Relaxed structures: amorphous Ta61Bi29Al10 oxide

A learned potential made each cell by melting and quenching, and DFT then relaxed it at 0 K.

A cell of the glass, with its volume free (Al3Bi9O68Ta20), relaxed in r2SCAN+rVV10:
100
Lattice="11.1322 0 0 0 11.1322 0 0 0 11.1322" pbc="T T T"
O 6.411 4.608 0.204
O 1.192 5.457 0.218
O 4.257 8.258 0.235
O 8.972 10.022 0.217
O 11.002 3.091 0.296
O 11.06 0.265 0.359
O 3.831 0.784 0.475
O 6.199 1.853 0.466
Bi 1.892 1.903 0.852
O 7.199 8.251 0.972
O 9.737 5.331 1.111
Ta 8.835 6.889 1.223
Al 0.153 4.558 1.543
Bi 5.105 3.901 1.715
O 1.193 9.688 1.797
O 1.696 3.713 2.116
O 6.405 10.469 2.132
Ta 6.736 1.129 2.207
Bi 5.424 8.541 2.173
Bi 10.187 10.418 2.185
O 8.672 1.175 2.327
O 4.312 5.894 2.271
O 10.031 7.83 2.274
O 7.522 6.23 2.509
O 7.087 3.158 2.614
O 10.329 3.308 2.834
O 3.761 10.121 2.928
O 2.459 1.527 3.215
O 5.07 1.562 3.162
O 0.219 5.535 3.291
Ta 2.099 9.201 3.269
O 2.23 7.332 3.376
Ta 8.774 2.741 3.645
O 11.092 0.553 3.8
Bi 1.223 3.173 4.077
Ta 3.804 6.114 4.056
O 6.712 8.163 4.097
Ta 3.814 0.6 4.183
Ta 10.983 7.092 4.22
O 0.285 9.049 4.212
Ta 7.395 6.285 4.393
O 7.28 1.184 4.458
O 8.203 4.489 4.5
O 5.6 5.523 4.528
O 2.82 4.696 4.672
O 9.211 7.024 4.734
O 2.295 10.492 4.829
O 4.225 7.804 4.981
O 5.195 10.524 5.23
O 9.532 2.355 5.35
Ta 0.43 10.88 5.438
O 3.483 1.576 5.853
Ta 5.816 8.549 5.856
O 0.628 6.897 5.961
Ta 6.61 0.66 6.21
O 6.911 7.013 6.329
O 0.6 1.291 6.441
O 5.841 2.498 6.426
O 7.311 9.798 6.44
O 9.84 10.707 6.363
Bi 7.988 3.645 6.672
O 1.009 9.476 6.754
Al 9.942 1.363 7.028
Bi 0.357 4.594 7.095
O 9.474 5.372 7.068
O 8.096 1.214 7.221
Al 8.871 9.514 7.203
Ta 4.191 2.398 7.539
O 9.81 8.058 7.509
O 4.845 8.598 7.494
Bi 3.332 10.292 7.537
O 5.315 0.361 7.678
O 9.899 3.016 7.762
Ta 0.659 7.978 7.842
O 3.254 3.911 7.901
O 6.841 4.444 8.517
O 0.964 6.147 8.494
Bi 8.229 6.385 8.494
O 2.503 8.286 8.499
O 3.278 1.244 8.817
O 10.453 0.948 8.874
O 8.607 9.892 8.921
O 0.739 3.726 9.106
O 5.482 2.408 9.255
O 0.182 9.149 9.418
O 6.241 7.915 9.489
Ta 4.239 7.988 9.571
O 4.009 10.047 9.553
O 3.598 6.181 9.674
Ta 10.094 2.928 9.798
O 8.924 4.41 9.879
Ta 2.188 4.885 9.941
Ta 10.272 10.559 10
Ta 4.823 0.662 10.11
Ta 7.026 3.36 10.085
O 8.41 2.008 10.199
Ta 7.456 9.12 10.403
O 6.322 10.59 10.437
O 8.847 7.44 10.466
O 3.069 3.498 10.875

A cell of the glass, with its volume free (Al3Bi10O67Ta19), relaxed in r2SCAN+rVV10:
99
Lattice="11.2437 0 0 0 11.2437 0 0 0 11.2437" pbc="T T T"
Bi 5.834 0.502 0.296
O 3.53 11.177 0.28
O 2.078 8.115 0.487
O 4.089 4.816 0.804
Ta 3.326 6.795 0.817
Ta 7.025 7.842 0.81
O 8.884 7.9 0.785
Ta 0.364 8.953 0.851
O 8.094 1.638 1.096
Bi 0.721 2.416 1.17
O 1.156 10.591 1.184
O 6.297 9.621 1.321
O 4.828 7.715 1.431
O 10.978 4.245 1.618
O 11.234 7.085 1.805
Al 2.764 10.936 1.893
O 4.58 2.498 2.048
O 2.358 6.095 2.272
O 10.331 9.349 2.279
Al 4.872 9.279 2.458
O 4.647 11.127 2.633
O 1.989 3.731 2.658
Ta 3.827 4.08 2.65
O 7.494 7.279 2.677
O 3.036 9.333 2.688
Ta 0.534 5.404 2.833
Ta 9.408 7.551 2.788
O 10.437 0.956 2.888
Ta 8.501 1.498 2.859
O 2.281 0.937 3.106
O 4.912 5.517 3.397
O 6.657 1.707 3.55
O 10.064 5.967 3.627
O 8.878 3.179 3.661
Al 10.083 10.361 3.702
O 8.395 10.988 3.689
Ta 4.897 1.374 3.817
O 5.359 8.691 4.033
Ta 0.818 1.351 4.349
O 0.114 3.132 4.33
O 9.275 8.693 4.345
O 4.075 3.063 4.398
O 0.945 8.078 4.548
O 0.387 10.65 4.589
O 1.316 5.355 4.695
Bi 2.51 9.48 4.835
Ta 5.061 6.612 4.959
Bi 7.138 9.293 5.109
O 3.356 7.395 5.204
Ta 9.613 3.093 5.423
O 5.106 0.46 5.472
O 10.352 1.274 5.655
O 6.691 7.239 5.664
O 1.902 1.501 5.831
Ta 1.257 6.797 5.906
O 7.986 2.454 6.059
O 4.803 5.184 6.122
Bi 3.102 3.678 6.379
O 9.505 4.726 6.362
O 10.899 6.732 6.925
O 4.773 2.526 7.093
O 1.875 8.467 7.06
O 2.436 6.019 7.303
O 6.572 10.394 7.31
Bi 0.2 0.53 7.44
Bi 6.717 3.707 7.354
Ta 5.344 0.666 7.513
O 3.512 0.136 7.676
O 0.11 2.62 7.659
O 7.474 6.213 8.126
Ta 9.543 5.516 8.163
O 4.753 7.522 8.311
O 6.741 1.776 8.414
O 9.56 0.391 8.511
Ta 2.791 7.493 8.522
Bi 11.01 8.474 8.527
O 2.693 3.686 8.662
O 8.588 3.996 8.798
Bi 8.008 9.808 8.855
O 11.144 4.855 9.009
O 5.339 4.776 9.198
O 9.525 7.129 9.158
Ta 0.832 3.259 9.306
Ta 6.117 6.602 9.285
O 1.639 1.112 9.403
O 1.151 7.234 9.437
O 2.705 9.366 9.357
O 5.081 0.01 9.476
Ta 3.106 11.141 9.586
Bi 8.63 1.857 9.839
O 6.748 8.374 10.063
Ta 3.859 4.002 10.225
O 3.436 6.328 10.183
O 7.649 11.1 10.4
O 4.584 2.406 10.499
O 10.812 2.482 10.519
O 10.797 9.368 10.521
O 1.955 3.588 10.981
O 6.498 6.213 11.175

A cell of the glass, with its volume free (Al3Bi9O68Ta20), relaxed in r2SCAN+rVV10:
100
Lattice="11.1633 0 0 0 11.1633 0 0 0 11.1633" pbc="T T T"
O 4.906 8.912 0.054
O 0.66 1.993 0.202
O 11.109 9.046 0.181
Bi 4.673 6.411 0.294
Ta 0.464 10.84 0.26
O 6.212 2.13 0.371
O 8.841 3.64 0.366
O 2.04 4.461 0.591
O 9.936 0.261 0.868
Ta 4.369 2.433 0.949
O 6.863 10.485 0.93
O 0.26 6.737 1.296
Bi 9.601 7.993 1.401
O 4.47 0.328 1.621
O 7.061 4.52 1.765
Ta 5.368 9.675 1.817
O 10.924 4.34 1.916
O 3.101 6.528 1.925
O 1.419 11 1.951
O 4.537 3.945 2.187
Ta 9.019 4.228 2.197
Ta 1.475 5.599 2.223
O 2.905 1.931 2.267
Bi 0.63 2.334 2.429
O 5.58 7.869 2.443
Bi 7.922 0.557 2.603
O 9.003 6.083 2.907
O 10.991 8.75 2.944
O 9.295 2.484 2.968
O 3.657 9.511 2.952
Ta 3.043 0.151 3.062
O 6.414 2.143 3.113
O 1.959 3.952 3.24
Ta 5.902 3.883 3.475
O 6.377 10.297 3.469
O 6.107 5.833 4.042
Bi 4.323 7.184 4.034
O 1.325 6.104 4.098
O 8.062 4.195 4.244
O 9.408 10.588 4.205
Ta 11.115 9.74 4.436
O 10.914 3.647 4.509
O 7.679 8.076 4.493
O 1.308 11.156 4.516
O 3.971 0.645 4.631
Ta 8.078 6.309 4.724
O 4.638 3.573 4.809
Al 6.587 9.367 4.926
O 8.098 1.39 5.089
Ta 9.33 2.858 5.13
Ta 1.533 4.449 5.139
O 2.032 2.519 5.49
O 0.755 8.362 5.513
O 5.176 8.585 5.602
O 9.73 6.717 5.701
Al 1.076 1.133 5.931
O 10.502 1.397 5.898
Bi 4.169 2.094 6.164
Ta 8.805 0.009 6.273
O 2.959 4.909 6.284
O 7.22 10.224 6.288
O 7.3 5.713 6.378
O 10.201 9.799 6.353
O 6.464 2.809 6.591
O 0.403 4.525 6.694
O 9.078 3.613 6.876
Ta 10.659 7.896 6.925
O 3.734 7.081 7.249
O 1.84 0.512 7.354
Al 4.822 8.412 7.366
Ta 7.129 4.168 7.547
O 8.731 0.613 8.006
O 9.031 8.098 7.968
O 5.361 4.816 8.12
Ta 3.612 5.418 8.093
O 0.087 6.497 8.098
O 3.805 9.703 8.098
Ta 10.506 4.62 8.214
O 0.884 8.853 8.241
O 8.781 5.408 8.534
O 6.202 8.123 8.51
Ta 2.049 10.262 8.583
O 2.511 3.904 8.72
O 11.011 2.852 8.915
O 7.422 3.23 9.245
Ta 8.054 7.2 9.352
O 0.049 0.093 9.536
Bi 9.578 1.455 9.839
O 3.298 6.325 9.788
Bi 6.251 9.929 9.902
O 0.269 4.933 9.966
Bi 0.719 7.125 10.23
Ta 1.542 3.39 10.304
O 6.951 5.827 10.341
O 2.252 10.447 10.422
O 9.632 6.983 10.483
O 7.806 8.661 10.539
O 3.203 2.25 10.684
Ta 6.915 3.905 10.971
O 4.977 4.185 10.984

A cell of the glass, with its volume free (Al4Bi9O67Ta19), relaxed in r2SCAN+rVV10:
99
Lattice="11.3289 0 0 0 11.3289 0 0 0 11.3289" pbc="T T T"
O 3.071 10.313 0.146
O 4.681 4.285 0.278
O 11.03 10.357 0.296
O 3.961 1.747 0.641
O 5.919 6.64 0.781
Ta 10.955 8.44 0.761
O 6.824 2.553 1.109
Al 10.673 4.913 1.074
Ta 2.799 8.512 1.111
O 3.176 6.536 1.389
Ta 5.08 2.988 1.677
O 10.761 6.6 1.682
Ta 8.636 1.946 1.752
O 9.264 4.001 1.763
Bi 1.134 2.055 2.006
O 10.441 1.398 2.081
O 0.663 4.17 2.078
O 1.258 8.81 2.093
O 7.943 0.24 2.23
O 9.663 8.771 2.284
O 3.983 9.12 2.411
Ta 6.359 6.764 2.517
O 6.531 4.653 2.739
O 6.697 8.597 2.712
O 3.783 3.932 2.772
Al 3.398 5.625 2.894
O 8.264 6.508 3.045
O 5.144 1.753 3.208
Al 9.955 7.145 3.197
Bi 5.57 10.242 3.314
Ta 8.283 4.491 3.503
Bi 9.307 10.496 3.516
O 8.303 2.585 3.636
O 4.787 6.511 3.59
O 10.284 5.358 3.977
O 2.023 5.807 3.975
O 0.572 2.642 4.11
O 2.652 1.243 4.25
Ta 0.633 4.571 4.253
O 0.307 10.861 4.377
O 10.791 8.037 4.47
Ta 4.371 2.173 4.918
O 7.658 9.948 4.914
O 5.113 9.219 5.17
Ta 1.067 1.055 5.305
O 8.054 4.768 5.323
O 3.36 3.686 5.465
O 5.979 2.718 5.64
Ta 0.378 9.234 5.594
Bi 3.681 7.398 5.73
O 0.798 4.295 6.117
O 4.313 0.722 6.195
O 10.75 1.705 6.188
Ta 6.734 9.017 6.277
O 1.663 8.116 6.392
O 1.714 10.779 6.372
Bi 7.898 3.001 6.509
O 10.358 9.577 6.705
O 7.923 7.594 6.797
O 1.883 1.897 6.94
O 5.52 7.411 6.971
Ta 2.681 4.094 7.25
O 3.039 5.906 7.259
Ta 3.195 11.324 7.567
Ta 11.31 2.72 7.74
O 6.814 4.457 7.743
O 6.703 10.136 7.731
O 3.785 9.617 7.793
O 9.931 3.951 8
O 4.104 3.308 8.15
Ta 6.91 6.464 8.183
O 7.335 1.811 8.576
O 1.34 3.758 8.598
O 11.147 6.689 8.557
Bi 9.603 8.386 8.64
O 8.606 6.092 8.915
O 10.845 1.453 9.012
Bi 1.755 7.507 8.957
O 1.869 0.072 9.097
O 0.299 9.443 9.074
O 4.221 0.686 9.191
Al 10.178 5.308 9.172
Bi 5.799 3.43 9.361
O 5.474 5.716 9.437
O 6.854 7.936 9.38
O 9.441 10.725 9.371
Bi 5.452 9.527 9.559
Ta 8.09 0.633 9.826
Ta 0.037 11.096 9.911
O 2.694 5.713 10.003
O 6.768 11.017 10.638
Ta 3.015 0.643 10.717
O 10.624 4.774 10.72
O 3.986 7.996 10.751
O 9.761 8 10.792
Ta 4.231 6.063 10.916
O 1.22 1.163 11.131
O 8.905 1.648 11.134
O 1.267 7.943 11.108

A cell of the glass, with its volume free (Al3Bi9O68Ta20), relaxed in r2SCAN+rVV10:
100
Lattice="11.2961 0 0 0 11.2961 0 0 0 11.2961" pbc="T T T"
O 4.299 10.517 0.033
O 8.574 4.513 0.283
O 9.572 9.26 0.337
Ta 0.512 1.906 0.369
O 10.925 6.294 0.352
O 5.605 8.466 0.36
Ta 7.752 8.901 0.407
Bi 7.359 1.991 0.508
Bi 3.742 3.852 0.537
Ta 1.603 6.614 0.54
O 0.707 8.566 0.48
O 11.194 3.599 0.82
O 3.089 7.78 0.8
Ta 0.76 10.292 1.132
O 10.545 0.526 1.224
Ta 7.308 5.497 1.387
O 6.441 3.674 1.472
Ta 4.198 9.105 1.57
O 7.182 10.194 1.647
O 7.823 7.372 1.653
O 2.438 5.18 1.8
O 2.488 10.151 1.964
O 3.881 2.276 2.148
O 1.357 1.125 2.265
O 6.572 1.329 2.435
O 0.931 6.887 2.517
O 11.1 9.922 2.844
O 8.876 5.142 2.877
Bi 10.304 7.829 2.856
O 4.69 10.741 2.861
O 6.137 5.667 2.973
O 4.638 8.008 2.998
Ta 3.095 0.642 3.138
Ta 10.271 0.512 3.24
O 9.812 2.351 3.179
Bi 5.562 2.989 3.418
Ta 6.679 10.842 3.478
O 8.66 11.03 3.601
Ta 1.703 5.325 3.682
O 0.199 4.267 3.936
Ta 9.53 4.029 4.158
Ta 6.009 7.215 4.187
O 3.128 4.292 4.304
O 6.539 9.166 4.305
O 4.016 1.653 4.56
O 2.247 11.138 4.588
O 11.018 0.545 4.936
O 7.991 3.181 4.892
O 7.858 6.941 4.858
O 6.559 0.674 4.973
O 1.57 6.563 5.029
O 10.485 7.781 5.001
O 5.092 6.696 5.58
O 9.793 5.118 5.824
Al 7.415 1.881 5.903
Bi 3.537 3.086 6.143
Al 0.706 7.693 6.058
Ta 1.143 0.235 6.202
O 1.789 2 6.268
Ta 9.019 7.125 6.305
O 0.916 9.489 6.396
O 8.524 0.966 6.871
O 6.133 2.522 6.907
O 8.77 8.808 7.019
O 10.831 6.855 7.31
O 2.071 7.578 7.3
O 10.142 3.083 7.438
O 11.183 0.619 7.611
O 1.374 4.665 7.634
Ta 10.808 4.807 7.626
O 2.461 11.024 7.731
O 8.095 6.229 7.796
Bi 7.576 10.435 7.754
Ta 1.835 9.251 8.245
Ta 9.738 1.417 8.492
O 4.068 2.593 8.544
Bi 2.785 6.003 8.632
Ta 6.043 2.827 8.777
O 5.214 11.049 8.839
O 6.011 4.677 8.863
O 5.704 7.737 8.912
O 9.066 11.057 9.096
O 7.853 2.326 9.152
O 0.309 9.606 9.158
Ta 6.881 6.394 9.314
O 3.41 8.968 9.278
O 10.375 4.989 9.423
Bi 3.373 0.842 9.638
O 1.436 7.221 9.802
Ta 5.143 9.494 9.927
Bi 10.507 7.913 9.967
O 10.7 1.954 10.098
O 7.103 9.747 10.058
O 8.157 7.365 10.305
O 5.566 2.106 10.605
O 2.356 5.195 10.678
O 1.254 0.079 10.973
O 2.274 2.454 11.127
Al 10.247 4.737 11.173
O 6.249 5.866 11.158

A cell of the glass, with its volume free (Al3Bi10O67Ta19), relaxed in r2SCAN+rVV10:
99
Lattice="11.0814 0 0 0 11.0814 0 0 0 11.0814" pbc="T T T"
Ta 4.416 7.633 0.043
O 7.597 4.864 0.083
Ta 6.526 10.087 0.367
Ta 0.326 0.301 0.574
Bi 1.177 7.927 0.558
O 7.715 0.552 0.813
Ta 5.905 4.277 0.817
O 9.886 5.615 0.939
O 9.206 2.818 1.115
O 5.511 8.569 1.23
O 5.177 0.023 1.343
O 4.08 3.99 1.331
O 3.283 6.824 1.295
O 7.802 9.211 1.573
O 0.713 1.856 1.846
O 6.702 2.979 2.023
O 6.039 5.854 1.997
O 1.55 9.968 2.103
O 10.547 8.063 2.206
O 9.904 11.041 2.155
Ta 8.052 1.666 2.283
O 1.049 5.709 2.342
O 3.616 1.529 2.516
Ta 9.272 9.341 2.648
Ta 10.355 6.044 2.744
Bi 3.117 5.339 2.87
Ta 1.935 1.819 3.208
Al 4.959 0.5 3.277
O 8.504 6.984 3.285
O 6.762 0.633 3.394
O 9.777 4.503 3.603
Ta 6.82 6.115 3.659
O 4.034 10.075 3.707
Ta 2.247 9.616 3.763
O 8.93 1.942 4.082
O 2.447 7.734 4.051
O 1.944 3.354 4.188
O 7.366 4.51 4.348
O 1.524 0.396 4.375
O 4.975 5.773 4.387
O 10.816 6.928 4.536
O 8.895 9.516 4.479
O 4.583 1.297 4.948
O 6.793 7.411 5.175
Ta 9.142 3.725 5.306
O 0.89 9.312 5.304
O 1.977 5.495 5.518
Bi 8.043 0.576 5.672
Ta 1.255 7.167 5.71
Bi 4.619 7.676 5.7
O 10.877 3.458 5.798
Bi 8.909 7.669 5.76
Bi 5.479 4.015 5.917
Al 1.603 3.757 5.997
O 10.154 0.297 6.425
O 7.946 2.609 6.355
O 3.033 10.683 6.44
Ta 0.893 10.985 6.4
O 3.425 3.303 6.45
O 8.643 5.11 6.614
Ta 3.792 1.376 6.702
O 1.629 1.746 6.738
O 2.605 7.924 6.898
O 4.668 5.863 6.953
O 0.013 6.854 7.168
O 5.629 1.753 7.357
O 5.4 8.967 7.37
O 8.248 9.109 7.394
O 1.178 4.337 7.723
O 6.221 4.218 8.121
O 0.976 10.21 8.078
O 8.075 0.782 8.345
Al 7.917 5.04 8.286
Bi 3.186 9.374 8.445
O 6.986 6.686 8.482
Ta 6.839 8.539 8.535
O 3.469 1.221 8.667
Ta 0.12 5.643 8.712
Ta 4.622 5.374 8.849
Ta 6.797 2.05 8.86
Bi 1.647 2.603 9.048
Bi 9.656 10.48 8.999
O 3.918 7.13 9.138
O 8.309 3.383 9.213
O 9.358 5.713 9.175
O 3.336 4.141 9.265
O 1.05 6.813 9.734
O 6.002 0.581 9.947
O 0.046 4.099 10.048
O 5.511 9.05 9.958
O 7.885 9.48 9.971
O 10.439 1.095 10.279
O 5.808 3.042 10.381
O 5.276 5.828 10.635
O 2.962 8.866 10.774
O 1.993 0.625 10.924
Ta 9.326 4.156 10.898
Bi 4.174 1.436 11.043
O 10.989 9.644 10.956
